Relaxed surfaces of Rb2NaLiCa4I12 (C2/m)

Miller indices refer to the conventional cell with roughly a = 15.7 Å, b = 9.0 Å, c = 24.2 Å, beta = 96.0°. A slab's termination, or an adsorbate's site, needn't be the most stable one. Unless it was free, the lattice is the bulk crystal's, which may come from another functional.

A (11-2) slab (16 Ca, 48 I, 4 Li, 4 Na and 8 Rb atoms), relaxed in r2SCAN+rVV10 with the first 29 atoms held:
80
Lattice="9.0256 0 0 -2.1769 28.0922 0 0 0 28.5463" pbc="T T F"
I 6.739 18.951 11.731
I 2.105 18.958 11.792
I 2.299 23.268 12.243
I 6.805 23.307 12.363
Ca 0.04 25.421 12.446
Ca 4.554 25.443 12.464
I 2.285 27.581 12.683
I 6.83 27.645 12.683
I 6.698 5.809 13.475
I 2.241 5.852 13.491
Rb 4.42 2.957 13.643
Na -0.049 8.043 13.676
Ca 4.464 8.043 13.676
Rb 4.508 13.129 13.709
I 6.687 10.234 13.861
I 2.229 10.277 13.877
I -0.079 16.534 14.669
I 4.466 16.598 14.669
Ca 2.197 18.736 14.888
Ca 6.71 18.757 14.906
I -0.054 20.872 14.989
I 4.452 20.91 15.109
I 0.012 25.227 15.622
I 4.646 25.221 15.56
Ca 6.775 27.453 15.84
Rb 0 4.373 15.906
I 2.181 1.51 16.061
I 6.745 1.559 16.05
I 4.399 7.855 16.793
I -0.079 12.874 7.628
I 4.446 12.771 7.866
I 4.421 16.99 8.182
Ca 6.646 14.825 8.346
Ca 2.231 14.796 8.39
I -0.062 16.971 8.397
I 0.087 21.439 8.561
I 4.566 21.367 8.774
Rb 4.587 0.357 9.149
Ca 2.267 23.377 9.203
I 4.54 25.581 9.334
I 0.104 25.674 9.349
Li 6.915 22.473 9.692
I -0.164 3.788 9.974
I 4.479 3.82 10.07
Li 4.396 19.013 10.187
Na 2.111 5.856 10.333
Ca 6.762 5.886 10.382
I -0.094 8.082 10.459
I 4.517 8.088 10.565
Rb -0.159 11.57 11.059
I 2.059 14.491 11.423
I 6.781 14.546 11.377
Ca -0.079 16.823 11.519
I -0.039 7.859 16.878
Ca 2.208 10.051 16.997
Na 6.684 10.054 17.025
I -0.008 12.291 17.029
Li -0.283 22.628 17.132
Li 2.395 25.244 17.13
I 4.413 12.241 17.234
I 6.568 18.606 18.08
I 2.296 18.662 18.095
Ca 4.462 21.003 18.109
Rb 4.386 15.716 18.172
I 2.113 22.928 18.577
I 6.662 22.871 18.868
I 6.8 27.339 19.049
Ca 2.289 1.327 19.061
Ca 6.653 1.343 19.051
I 2.305 27.25 19.25
I -0.039 3.41 19.629
I 4.467 3.355 19.806
Ca -0.108 12.219 20.034
I 2.086 9.942 20.194
Rb -0.068 17.039 20.163
Rb -0.179 7.07 20.307
Na 4.45 12.094 20.343
I 6.78 9.995 20.362
I 6.718 14.279 20.692
I 2.128 14.214 20.782

A (100) slab (16 Ca, 48 I, 4 Li, 4 Na and 8 Rb atoms), relaxed in r2SCAN+rVV10 with the first 40 atoms held:
80
Lattice="9.05 0 0 0 24.2292 0 0 0 31.8964" pbc="T T F"
I 0 13.135 12.299
I 4.525 13.187 12.273
I 2.266 1.119 12.362
I 6.784 1.119 12.362
Li 0 10.288 12.82
Ca 4.525 7.979 12.922
Rb 0 3.79 13.3
Ca 2.285 15.054 13.401
Ca 6.765 15.054 13.401
I 4.525 21.9 14.015
I 0 21.954 14.046
I 2.372 9.888 14.089
I 6.678 9.888 14.089
I 0 16.959 14.474
I 4.525 16.95 14.466
Ca 2.263 23.833 15.096
Ca 6.788 23.833 15.096
I 0 6.486 15.727
I 4.525 6.477 15.719
I 4.525 1.482 16.147
I 2.153 13.549 16.104
I 6.897 13.549 16.104
I 0 1.537 16.177
Ca 2.24 8.383 16.792
Ca 6.81 8.383 16.792
Rb 4.525 19.647 16.893
Ca 0 15.458 17.271
Li 4.525 13.149 17.373
I 2.259 22.318 17.831
I 6.791 22.318 17.831
I 0 10.25 17.92
I 4.525 10.302 17.894
I 2.25 17.305 18.408
I 6.8 17.305 18.408
Rb 0 4.278 18.602
Na 0 0 18.981
Na 4.525 0 18.981
Rb 0 19.951 19.36
I 2.25 6.924 19.554
I 6.8 6.924 19.554
I 4.525 6.022 7.838
I 0 6.138 7.756
I 2.325 12.858 8.146
I 6.725 12.858 8.146
Ca 2.243 7.642 9.163
Ca 6.807 7.642 9.163
Rb 0 18.968 9.365
Li 0 12.778 9.457
Ca 4.525 14.395 9.477
I 2.294 21.597 9.949
I 6.756 21.597 9.949
I 0 9.624 10.088
I 4.525 9.524 10.186
Rb 4.525 3.475 10.593
I 2.339 16.468 10.581
I 6.711 16.468 10.581
Na 0 23.21 11.221
Na 4.525 23.275 11.205
Rb 4.525 19.211 11.524
I 2.31 6.075 11.794
I 6.74 6.075 11.794
I 0 13.9 20.015
I 2.301 1.996 20.077
I 6.749 1.996 20.077
I 4.525 13.788 20.125
Ca 0 8.972 20.687
Li 4.525 10.739 20.733
Ca 2.274 15.792 21.065
Ca 6.776 15.792 21.065
Rb 4.525 4.7 21.359
I 0 22.721 21.8
I 4.525 22.739 21.871
I 2.206 10.469 22.04
I 6.844 10.469 22.04
I 0 17.459 22.307
I 4.525 17.258 22.483
Ca 2.266 0.48 22.725
Ca 6.784 0.48 22.725
I 4.525 2.142 24.035
I 0 1.912 24.186

A (11-1) slab (16 Ca, 48 I, 4 Li, 4 Na and 8 Rb atoms), relaxed in r2SCAN+rVV10 with the first 44 atoms held:
80
Lattice="9.0256 0 0 2.3604 24.9907 0 0 0 32.3678" pbc="T T F"
Li 4.4 11.148 12.143
Ca 2.335 16.046 12.301
Na 0 0 12.552
Ca 4.513 0 12.552
Ca 9.051 8.945 12.802
Li 6.986 13.843 12.96
I 4.59 18.057 13.093
I 9.154 18.107 13.095
I 2.278 2.098 13.346
I 6.735 2.061 13.319
I 6.788 11.03 13.61
I 2.154 11.02 13.671
Rb 2.41 20.856 13.713
Rb 4.557 4.89 13.951
I 2.348 15.05 15.265
I 6.854 15.055 15.391
I 6.808 23.972 15.503
I 2.385 23.962 15.555
I 8.996 7.911 15.791
I 4.515 7.973 15.808
Ca 9.115 17.069 16.039
Ca 4.603 17.085 16.062
Ca 2.244 1.034 16.328
Na 6.757 1.034 16.328
Ca 2.246 9.973 16.593
Ca 6.759 9.989 16.617
I 2.334 19.085 16.848
I 6.878 19.147 16.865
I 4.463 3.096 17.101
I 9.066 3.086 17.153
I 9.02 12.003 17.265
I 4.501 12.008 17.391
Rb 2.292 22.168 18.705
Rb 4.439 6.202 18.943
I 4.695 16.038 18.985
I 9.087 16.028 19.046
I 6.778 0.007 19.337
I 4.571 24.96 19.31
I 2.259 9.001 19.563
I 6.72 8.951 19.561
Li 8.888 13.215 19.696
Ca 6.823 18.113 19.854
Na 4.488 2.067 20.104
Ca 9.001 2.067 20.104
I 6.985 21.87 7.837
I 9.01 6.211 7.978
I 4.522 6.006 8.252
I 2.305 21.389 8.768
Na 4.61 23.511 8.912
Ca 9.217 23.521 9.046
Ca 2.295 7.834 9.221
Ca 6.72 7.881 9.201
I 9.046 0.7 9.461
I 4.662 0.781 9.602
I 4.487 10.013 9.601
I 9.035 9.948 9.857
Rb 6.82 19.967 10.827
Rb 8.885 3.948 10.882
I 9.154 14.243 11.36
I 4.552 13.967 11.613
I 4.731 22.857 12.001
I 2.113 6.742 12.073
I 6.853 6.852 12.073
I 9.004 22.797 12.071
Ca 4.538 11.226 20.281
Li 2.462 15.633 20.519
I 4.643 20.236 20.606
I 9.071 20.167 20.607
Rb 9.019 6.721 21.04
I 6.773 3.91 21.17
I 2.21 12.987 21.227
I 2.207 3.848 21.253
I 6.77 12.836 21.412
Rb 6.906 22.886 21.421
I 6.843 17.099 22.846
I 2.354 17.004 23.053
Ca 4.545 19.162 23.447
Ca 9.16 19.133 23.457
I 6.86 20.932 24.549
I 2.332 20.961 24.545

A (11-1) slab (24 Ca, 72 I, 6 Li, 6 Na and 12 Rb atoms), relaxed in r2SCAN+rVV10 with the first 44 atoms held:
120
Lattice="9.0256 0 0 2.3604 24.9907 0 0 0 39.9205" pbc="T T F"
Ca 9.115 17.069 16.039
Ca 4.603 17.085 16.062
Ca 2.244 1.034 16.328
Na 6.757 1.034 16.328
Ca 2.246 9.973 16.593
Ca 6.759 9.989 16.617
I 2.334 19.085 16.848
I 6.878 19.147 16.865
I 4.463 3.096 17.101
I 9.066 3.086 17.153
I 9.02 12.003 17.265
I 4.501 12.008 17.391
Rb 2.292 22.168 18.705
Rb 4.439 6.202 18.943
I 4.695 16.038 18.985
I 9.087 16.028 19.046
I 6.778 0.007 19.337
I 4.571 24.96 19.31
I 2.259 9.001 19.563
I 6.72 8.951 19.561
Li 8.888 13.215 19.696
Ca 6.823 18.113 19.854
Na 4.488 2.067 20.104
Ca 9.001 2.067 20.104
Ca 4.514 11.012 20.355
Li 2.449 15.91 20.512
I 9.078 20.124 20.645
I 4.617 20.174 20.648
I 2.198 4.128 20.871
I 6.767 4.165 20.899
I 2.25 13.097 21.163
I 6.642 13.087 21.224
Rb 6.898 22.923 21.265
Rb 9.045 6.957 21.503
I 6.836 17.117 22.817
I 2.317 17.122 22.943
I 4.513 1.039 23.108
I 8.936 1.048 23.055
I 4.459 9.978 23.343
I 9.003 10.04 23.36
Ca 4.578 19.136 23.592
Ca 9.091 19.152 23.615
Na 2.22 3.101 23.881
Ca 6.733 3.101 23.881
I 6.984 21.779 7.901
I 8.998 6.207 8.009
I 4.503 5.978 8.328
I 2.281 21.245 9.047
Na 4.609 23.397 9.018
Ca 9.197 23.421 9.153
Ca 2.277 7.814 9.288
Ca 6.707 7.854 9.265
I 9.043 0.597 9.447
I 4.475 9.998 9.632
I 4.659 0.695 9.676
I 9.016 9.923 9.917
Rb 8.898 3.891 10.874
Rb 6.843 19.886 10.895
I 9.203 14.072 11.275
I 4.661 13.996 11.485
I 2.081 6.726 12.131
I 6.865 6.818 12.125
Li 4.403 11.343 12.077
I 4.806 22.805 12.107
I 8.968 22.759 12.193
Ca 2.332 15.732 12.473
Na 2.387 24.836 12.501
Ca 4.525 0.011 12.659
Ca 9.027 8.94 12.877
Li 7.053 13.941 12.861
I 4.557 17.92 13.062
I 9.203 17.984 13.086
I 6.812 2.056 13.329
I 2.222 2.081 13.356
I 6.776 11.005 13.647
Rb 2.435 20.741 13.61
I 2.178 10.98 13.683
Rb 4.544 4.814 13.916
I 6.859 15.047 15.431
I 2.346 14.993 15.47
I 2.401 23.938 15.619
I 6.827 24.009 15.683
I 4.513 7.946 15.849
I 8.998 7.901 15.885
Ca 2.233 12.072 24.115
Ca 6.72 12.056 24.11
I 2.336 21.218 24.419
I 6.823 21.163 24.437
I 4.528 5.247 24.57
I 8.954 5.165 24.675
I 8.99 14.139 24.745
I 4.475 14.052 24.899
Rb 6.776 24.289 26.196
Rb 8.935 8.298 26.486
I 4.566 18.077 26.624
I 9.152 18.077 26.572
I 6.66 2.199 27.021
I 2.076 11.112 27.132
I 2.295 2.202 27.224
I 6.861 11.16 27.176
Ca 2.299 20.093 27.323
Li 4.271 15.193 27.413
Ca 4.449 4.46 27.46
Na 9.011 4.36 27.61
Ca 9.013 13.457 27.703
Li 6.926 17.727 28.139
I 4.484 22.261 28.073
I 9.151 22.285 28.062
I 2.256 6.294 28.589
I 6.678 6.202 28.668
Rb 4.479 9.142 28.845
I 6.671 15.087 28.833
Rb 11.339 24.988 28.992
I 2.163 14.956 29.083
I 2.309 19.198 30.357
I 6.833 19.107 30.625
Ca 4.616 21.26 30.931
Ca 9.034 21.273 30.92
I 6.823 23.115 31.952
I 2.313 23.015 32.079

A (201) slab (16 Ca, 48 I, 4 Li, 4 Na and 8 Rb atoms), relaxed in r2SCAN+rVV10 with the first 32 atoms held:
80
Lattice="9.05 0 0 -4.525 26.2002 0 0 0 30.2682" pbc="T T F"
I 2.153 12.087 12.421
I 6.897 12.087 12.421
I -2.259 25.306 12.533
I 2.259 25.306 12.533
Rb 0 1.935 12.637
Ca 0 14.256 12.969
I -2.25 16.357 13.507
I 2.25 16.357 13.507
Rb 0 19.167 13.632
Li 4.525 12.081 13.751
I 0 5.23 14.155
I 4.525 5.219 14.15
Ca 2.24 7.356 14.61
Ca 6.81 7.356 14.61
I 0 9.474 15.134
I 4.525 9.516 15.094
I 0 22.503 15.135
I 4.525 22.564 15.147
Ca -2.263 24.67 15.594
Ca 2.263 24.67 15.594
I 4.525 0.575 16.04
I 0 0.636 16.053
I 4.525 13.623 16.094
I 0 13.665 16.054
Ca -2.24 15.783 16.578
Ca 2.24 15.783 16.578
I 0 17.91 17.033
I 4.525 17.921 17.037
Li 4.525 11.059 17.436
Rb 0 3.973 17.555
I 2.25 6.783 17.68
I 6.8 6.783 17.68
I 0 19.678 7.654
I 4.525 19.559 7.762
I 4.525 10.685 8.616
Ca -2.267 21.508 8.575
Ca 2.267 21.508 8.575
I 0 10.685 8.66
I 0 23.691 8.814
I 4.525 23.651 8.773
I 4.525 14.802 9.313
Ca 2.339 12.623 9.447
Ca 6.711 12.623 9.447
I 0 14.764 9.809
Rb 4.525 0.943 10.24
I 2.294 3.694 10.403
I 6.756 3.694 10.403
Li 0 8.637 10.576
Ca 4.525 5.574 11.097
Rb 4.525 17.977 11.083
I 2.425 7.954 11.548
I 6.625 7.954 11.548
I -2.306 20.911 11.558
I 2.306 20.911 11.558
Na 0 23.16 11.987
Na 4.525 23.183 12.012
Ca 0 8.823 18.194
I 2.114 11.086 18.655
I 6.936 11.086 18.655
Rb 0 21.162 18.685
I -2.238 24.142 18.723
I 2.238 24.142 18.723
Na 4.525 0.347 19.109
Na 0 0.239 19.184
I -2.425 15.154 19.63
I 2.425 15.154 19.63
I 2.226 2.26 19.839
I 6.824 2.26 19.839
Rb 4.525 4.962 19.97
Ca 4.525 17.493 20.093
Li 0 14.444 20.574
Rb 4.525 22.061 20.561
I -2.291 19.358 20.838
I 2.291 19.358 20.838
I 0 8.382 21.353
I 4.525 8.322 21.637
Ca 2.344 10.515 21.618
Ca 6.706 10.515 21.618
I 0 12.427 22.482
I 4.525 12.418 22.534

A (11-2) slab (16 Ca, 48 I, 4 Li, 4 Na and 8 Rb atoms), relaxed in r2SCAN+rVV10 with the first 28 atoms held:
80
Lattice="9.0256 0 0 -2.1769 28.0922 0 0 0 28.8863" pbc="T T F"
I 2.21 1.788 12.583
I 6.778 1.831 12.6
Ca -0.024 4.022 12.785
Na 4.488 4.022 12.785
Rb 0.02 9.108 12.818
Rb 6.78 27.028 12.752
I 2.198 6.213 12.97
I 6.767 6.256 12.986
I 4.459 12.512 13.778
I -0.022 12.577 13.777
Ca 2.222 14.736 14.014
Ca 6.735 14.714 13.996
I 4.483 16.85 14.098
I -0.036 16.889 14.218
I 0.158 21.199 14.669
I 4.55 21.206 14.73
Ca 2.286 23.431 14.948
Rb 4.537 0.352 15.015
I 0.08 25.63 15.159
I 4.541 25.581 15.17
I -0.089 3.833 15.901
I 4.513 3.838 15.954
Na 2.22 6.032 16.144
Ca 6.733 6.032 16.144
Li 4.351 18.671 16.113
Li 6.937 21.486 16.175
I -0.074 8.227 16.334
I 4.529 8.232 16.387
I 4.743 17.273 7.726
I 0.132 17.214 8.021
Rb 6.982 24.418 8.251
I 0.044 21.492 8.427
I 4.727 21.579 8.435
Ca 6.853 19.253 8.475
I 2.215 27.894 9.034
I 6.856 27.895 9.173
Li 2.583 17.604 9.261
Na 6.652 1.864 9.449
Ca 2.288 1.884 9.495
I 4.433 4.119 9.564
I 0.026 4.062 9.662
Li -0.104 15.143 9.705
Rb 4.367 7.69 10.29
I 2.223 10.549 10.281
I 6.665 10.421 10.377
Ca 4.493 12.469 10.711
I 2.369 14.927 10.853
I 6.544 14.869 10.899
I 2.359 19.295 11.481
Ca 0.106 21.418 11.505
Ca 4.597 21.425 11.488
I 6.853 19.263 11.556
I 6.863 23.58 11.796
I 2.358 23.658 11.843
I 2.214 14.515 17.16
I 6.728 14.548 17.151
Rb -0.078 11.681 17.34
Ca -0.018 16.658 17.314
I 6.757 18.926 17.52
I 2.08 18.951 17.595
I 2.302 23.293 18.145
Ca -0.003 25.41 18.172
Ca 4.638 25.378 18.185
I 6.851 23.216 18.373
I 2.325 27.468 18.728
I 6.82 27.409 18.887
Rb 4.381 3.059 19.412
I 6.672 5.892 19.355
Ca 4.462 8.181 19.367
Na -0.006 8.09 19.472
I 2.299 5.957 19.551
Rb 4.501 13.165 19.666
I 2.262 10.276 19.88
I 6.705 10.203 19.991
I -0.096 16.515 20.466
Ca 2.22 18.73 20.623
Ca 6.658 18.766 20.612
I 4.459 16.594 21.022
I 4.432 20.776 21.116
I -0.068 20.563 21.492

A (22-3) slab (24 Ca, 72 I, 6 Li, 6 Na and 12 Rb atoms), relaxed in r2SCAN+rVV10 with the first 42 atoms held:
120
Lattice="9.0256 0 0 0.1835 52.5937 0 0 0 26.5632" pbc="T T F"
Rb 6.898 23.937 11.436
Rb 4.439 7.055 11.539
Li 2.449 16.888 11.698
I 2.259 9.915 11.75
I 6.72 9.865 11.755
I 2.338 36.22 11.77
I 6.819 36.156 11.762
Ca 4.514 12.019 12.245
Ca 4.583 38.331 12.281
Ca 9.095 38.312 12.261
I 6.843 40.418 12.634
Rb 9.14 50.684 12.599
I 2.25 14.198 12.745
I 2.21 0.94 12.797
I 6.778 0.981 12.818
I 6.642 14.197 12.807
I 2.271 27.277 12.76
I 6.874 27.275 12.813
I 2.324 40.441 12.758
Na 4.488 3.13 13.282
Ca 9.001 3.13 13.282
Na 4.58 29.427 13.282
Ca 9.093 29.427 13.282
I 2.198 5.28 13.745
I 6.767 5.32 13.767
I 6.836 18.414 13.805
I 2.287 31.579 13.75
I 6.889 31.577 13.803
I 2.518 44.658 13.756
I 6.91 44.657 13.818
I 2.317 18.437 13.929
Rb 9.045 8.17 13.964
Ca 4.578 20.523 14.282
Ca 9.091 20.542 14.303
Ca 4.647 46.836 14.318
I 6.822 22.634 14.793
I 2.341 22.699 14.801
I 6.901 48.94 14.813
I 2.44 48.99 14.808
Li 6.711 41.966 14.866
Rb 4.721 51.799 15.024
Rb 2.262 34.917 15.128
I 9.005 8.679 7.802
I 4.478 8.638 7.954
Rb 6.819 32.129 8.014
I 4.631 34.793 7.954
I 9.038 34.762 8.029
Ca 6.83 36.777 8.75
Ca 2.193 10.49 8.768
Ca 6.777 10.468 8.777
I 8.985 12.723 8.886
I 0.105 25.775 8.945
Rb 2.314 22.769 9.128
I 4.534 25.691 9.05
I 4.492 12.674 9.182
I 8.936 39.005 9.239
I 0.239 51.991 9.221
I 4.63 52.003 9.204
I 4.748 39.033 9.252
Na 6.727 1.413 9.708
Ca 2.286 1.42 9.755
Ca 2.339 27.692 9.796
Na 6.8 27.734 9.761
Li 6.855 41.036 9.836
I 4.838 43.321 9.844
I 4.488 17.086 9.912
I 4.504 29.942 9.903
I 4.44 3.684 10.102
I 0.113 29.97 10.097
Rb 2.368 33.106 10.126
I 9.133 43.154 10.053
I 0.049 3.628 10.197
I 0.11 16.889 10.189
I 0.279 47.323 10.678
Ca 6.792 18.697 10.809
Ca 2.431 45.159 10.77
Ca 7.039 45.306 10.801
Li 8.873 14.251 11.149
I 4.695 21.147 11.184
I 8.998 21.056 11.157
I 4.693 47.332 11.189
I 4.468 11.522 15.374
I 4.465 37.707 15.379
I 0.162 37.799 15.406
Li 0.288 44.603 15.414
Ca 2.122 13.548 15.763
Ca 6.73 13.696 15.793
Ca 2.368 40.158 15.754
I 8.881 11.532 15.885
I 8.928 2.632 16.366
Rb 6.792 25.749 16.438
I 9.05 41.966 16.374
I 4.536 2.577 16.461
I 9.052 15.7 16.51
I 9.047 28.884 16.466
I 4.322 15.534 16.72
Li 2.305 17.819 16.727
I 4.657 28.913 16.661
I 4.672 41.768 16.652
Ca 6.691 4.841 16.808
Na 2.36 31.12 16.802
Ca 6.821 31.162 16.767
Na 2.25 4.847 16.855
I 8.921 6.863 17.342
I 0.225 19.849 17.324
I 4.413 19.822 17.311
I 4.53 6.852 17.359
Rb 6.846 36.085 17.435
I 4.668 46.18 17.382
I 4.626 33.164 17.513
I 9.055 33.08 17.618
I 0.175 46.131 17.678
Ca 2.331 22.077 17.813
Ca 2.384 48.387 17.787
Ca 6.967 48.364 17.795
I 0.122 24.093 18.534
Rb 2.341 26.725 18.549
I 4.53 24.061 18.609
I 4.682 50.217 18.61
I 9.181 50.175 18.761

A (110) slab (16 Ca, 48 I, 4 Li, 4 Na and 8 Rb atoms), relaxed in r2SCAN+rVV10 with the first 48 atoms held:
80
Lattice="9.0256 0 0 -2.128 24.1356 0 0 0 33.5682" pbc="T T F"
Rb 6.947 19.845 12.271
Na 0 0 12.462
Ca 4.513 0 12.462
Rb -0.049 4.29 12.653
I 4.532 10.325 12.874
I 0.013 10.291 12.996
Ca 0.114 15.528 13.322
Ca 4.627 15.52 13.295
I 6.735 1.717 13.835
I 2.278 1.744 13.873
I 2.232 6.708 14.1
I 6.796 6.755 14.118
I 2.39 17.236 14.73
I 6.871 17.182 14.694
I 2.32 22.244 14.946
I 6.923 22.219 14.993
Rb 4.557 4.206 15.321
Ca 0.025 8.417 15.499
Li 4.4 10.716 15.563
I 0.207 13.62 15.77
I 4.598 13.591 15.825
Ca 0.116 23.936 16.372
Na 4.629 23.936 16.372
I 6.788 10.144 16.919
I 2.154 10.116 16.974
Li 6.986 13.02 17.181
Ca 2.335 15.318 17.245
Rb 6.829 19.529 17.423
I 0.04 1.491 17.798
I 4.463 1.517 17.751
I -0.03 6.5 18.014
I 4.515 6.554 18.049
I 0.129 17.027 18.644
I 4.59 16.981 18.626
I 0.082 21.992 18.871
I 4.65 22.018 18.909
Ca 2.246 8.207 19.421
Ca 6.759 8.215 19.448
I 2.348 13.445 19.748
I 6.854 13.41 19.869
Rb 2.41 19.445 20.091
Na 2.36 23.736 20.282
Ca 6.873 23.736 20.282
Rb 4.439 3.89 20.473
I -0.005 9.925 20.695
I 4.501 9.891 20.816
Ca 0.089 15.12 21.116
Ca 4.603 15.128 21.143
I 4.569 14.416 7.824
I 0.044 14.139 7.923
Li 2.318 14.548 9.242
Ca 6.857 15.428 9.428
Rb 2.371 20.005 9.99
I 4.527 7.197 10.092
I 0.014 7.09 10.173
I 0.036 17.394 10.742
I 4.738 17.448 10.799
I 0.158 22.768 10.835
I 4.608 22.684 10.896
Ca 2.296 8.542 11.683
Ca 6.761 8.55 11.672
I 2.365 13.879 11.942
I 6.878 13.776 12.025
I 2.139 1.409 21.493
I 6.849 1.476 21.472
I 2.257 6.322 21.927
I 6.729 6.259 21.876
I 2.34 16.571 22.596
I 6.867 16.439 22.671
I 6.757 21.917 22.72
I 2.371 21.882 22.8
Ca 4.535 8.126 23.354
Li 0.061 9.078 23.406
Rb 0.049 3.722 23.557
Ca 4.523 23.79 24.029
Na 0.12 23.732 24.138
I 2.318 9.549 24.729
I 6.83 9.351 24.787
I 4.519 1.467 25.099
I 8.898 0.869 25.651

A (021) slab (24 Ca, 72 I, 6 Li, 6 Na and 12 Rb atoms), relaxed in r2SCAN+rVV10 with the first 42 atoms held:
120
Lattice="15.6187 0 0 5.35 24.5251 0 0 0 29.2435" pbc="T T F"
I 10.58 17.024 12.397
I 18.381 17.032 12.399
I 6.536 6.294 12.698
I 14.346 6.298 12.673
Rb 7.892 19.418 12.847
Rb 13.216 19.47 12.857
Ca 9.136 7.993 13.027
Ca 16.946 8.001 12.982
I 11.673 9.758 13.224
I 10.526 21.908 13.314
I 18.3 21.958 13.324
I 3.863 9.718 13.439
Na 5.35 23.69 13.649
Na 13.159 23.69 13.649
I 17.105 13.137 13.859
I 2.669 0.897 13.974
I 10.442 0.947 13.983
I 9.296 13.097 14.073
Ca 4.023 14.854 14.315
Ca 11.832 14.863 14.27
Rb 7.753 3.386 14.441
Rb 13.076 3.437 14.451
I 6.623 16.557 14.624
I 14.432 16.562 14.6
I 2.588 5.824 14.899
I 10.389 5.832 14.9
Ca 5.218 7.571 15.227
I 6.688 21.518 15.546
I 14.497 21.519 15.54
I 7.824 9.293 15.55
I 15.654 9.346 15.56
Li 12.894 9.839 15.653
Ca 9.255 23.273 15.872
Ca 17.064 23.273 15.872
Li 15.884 12.182 16.092
I 6.472 0.503 16.198
I 14.281 0.501 16.205
I 5.335 12.728 16.195
I 13.124 12.674 16.185
Ca 7.941 14.45 16.518
I 10.572 16.197 16.846
I 18.389 16.189 16.845
I 6.997 6.925 7.628
I 18.65 17.836 7.811
I 14.648 7.324 8.164
Rb 5.668 20.211 8.241
I 3.995 10.459 8.56
I 11.566 10.239 8.694
Ca 9.033 8.621 8.862
Ca 17.156 8.876 8.941
I 10.606 22.83 8.944
I 18.612 22.789 8.872
I 9.399 14.03 9.215
Na 13.179 24.386 9.421
I 10.285 1.691 9.548
I 2.566 1.859 9.483
Na 5.448 24.52 9.52
I 17.193 14.021 9.588
Rb 5.553 4.339 9.716
Ca 4.061 15.823 9.817
Rb 15.555 4.281 9.946
Ca 11.785 15.508 10.102
I 14.302 17.291 10.06
I 6.646 17.401 10.155
Rb 17.137 19.836 10.323
I 2.694 6.586 10.542
I 10.478 6.519 10.581
Ca 13.029 8.419 10.706
Li 4.912 10.772 11.097
I 6.75 22.291 11.082
I 14.605 22.253 11.132
I 7.772 10.195 11.171
I 15.62 10.195 11.197
Ca 9.268 24.176 11.317
Ca 17.069 24.194 11.27
Li 8.184 13.173 11.509
I 5.361 13.556 11.693
I 6.446 1.422 11.765
I 14.263 1.433 11.773
I 13.177 13.447 11.817
Ca 15.789 15.23 11.998
I 14.469 5.312 17.055
I 6.501 5.424 17.134
Rb 15.661 18.617 17.425
Ca 9.073 7.113 17.492
Rb 5.582 18.611 17.486
Ca 17.035 7.014 17.61
I 3.813 8.948 17.618
I 10.588 20.986 17.577
I 18.388 21.063 17.713
I 11.467 9.125 17.819
I 10.395 0.228 18.301
Na 5.374 22.813 18.255
Na 13.159 22.811 18.268
I 2.619 0.122 18.418
I 9.339 12.423 18.427
I 17.144 12.242 18.47
Ca 11.914 14.029 18.685
Ca 4.1 14.062 18.815
Rb 5.393 2.529 19.075
Rb 15.42 2.458 19.1
Ca 13.016 6.944 19.109
I 6.717 15.673 19.103
I 2.567 4.744 19.293
I 10.63 5.143 19.374
I 13.913 16.232 19.429
Li 5.238 9.257 19.831
Ca 9.268 22.302 19.926
I 15.518 8.27 20.021
Ca 17.061 22.651 19.993
I 7.796 8.441 20.058
Li 7.725 11.133 20.112
I 6.768 20.729 20.223
I 14.753 20.805 20.241
Ca 15.697 14.01 20.415
I 5.221 11.811 20.73
I 13.231 12.292 20.812
I 11.575 23.945 20.857
I 19.547 24.052 20.853
I 18.214 15.396 21.205
